Relaxed point defects in Sc2O3 (R-3c)

Each is one defect in a periodic cell, named by the atoms that it adds and removes. Nearby atoms may have rearranged, and its site needn't be the most stable one. Unless it was free, the lattice is the bulk crystal's, which may come from another functional.

One interstitial Rb atom (O48RbSc32, net moment 1 μB), relaxed in r2SCAN with the lattice free:
81
Lattice="10.697 -0.0001 0 5.3486 -9.2641 0 -0.0002 6.1757 -9.6992" pbc="T T T"
Sc 10.722 3.092 -9.637
Sc 5.374 0.004 -9.449
Sc 10.712 -0.025 -9.39
Sc 2.73 4.641 -9.39
Sc 8.028 4.659 -9.391
O 14.342 -2.907 -8.656
O 8.759 -0.038 -8.657
O 3.717 2.957 -8.656
O 8.856 -2.874 -8.637
O 11.838 -1.573 -8.637
O 6.441 -1.533 -8.55
O 3.509 -0.152 -8.55
O 6.171 1.697 -8.55
O 6.124 4.458 -8.637
O 11.476 1.614 -8.372
O 9.065 3.177 -8.373
O 0.927 4.484 -8.373
Sc 10.723 -3.085 -7.829
Sc 5.412 -3.065 -7.609
Sc 2.697 1.504 -7.609
Sc 8.011 1.571 -7.609
Sc 13.447 -1.566 -7.075
Sc 8.045 -1.484 -7.075
Sc 5.326 3.061 -7.075
Sc 10.722 3.092 -6.855
O 9.598 -4.621 -6.55
O 9.954 -1.341 -6.551
O 12.614 -3.29 -6.55
O 7.031 -3.026 -6.056
O 4.602 -1.693 -6.115
O 12.618 0.083 -6.056
O 7.229 0.184 -6.115
O 4.29 1.52 -6.115
O 7.169 2.954 -6.056
O 15.316 -4.462 -6.034
O 9.618 1.584 -6.034
O 1.883 2.89 -6.034
Sc 8.038 -4.664 -5.24
Sc 13.431 -4.619 -5.24
Sc 5.374 0.004 -5.216
Sc 10.697 0.03 -5.24
Rb 10.721 -3.083 -5.036
Sc 5.383 -3.078 -4.563
Sc 2.701 1.536 -4.562
Sc 8.037 1.553 -4.563
O 8.882 -6.002 -3.706
O 14.198 -6.025 -3.677
O 6.437 -4.624 -3.677
O 3.472 -3.22 -3.705
O 6.145 -1.379 -3.652
O 3.79 0.028 -3.652
O 9.116 -0.032 -3.706
O 0.834 1.397 -3.677
O 6.186 1.363 -3.652
O 11.821 -4.686 -3.444
O 8.785 -3.235 -3.443
O 11.561 -1.331 -3.443
Sc 5.374 -6.172 -2.809
Sc 10.722 -6.243 -2.756
Sc 2.762 -1.505 -2.756
Sc 7.986 -1.504 -2.757
Sc 10.722 -3.084 -2.462
Sc 13.425 -4.687 -2.122
Sc 7.983 -4.623 -2.121
Sc 5.374 0.004 -2.139
Sc 10.759 0.058 -2.121
O 9.923 -7.552 -1.255
O 15.256 -7.519 -1.294
O 6.948 -6.204 -1.294
O 4.615 -4.793 -1.294
O 9.948 -4.687 -1.267
O 12.497 -2.954 -1.267
O 9.722 -1.612 -1.267
O 4.294 -1.543 -1.255
O 7.253 -0.158 -1.255
O 12.318 -6.172 -1.199
O 7.25 -2.922 -1.198
O 1.902 -0.158 -1.198
Sc 8.034 -7.7 -0.389
Sc 13.418 -7.712 -0.389
Sc 5.367 -3.105 -0.388
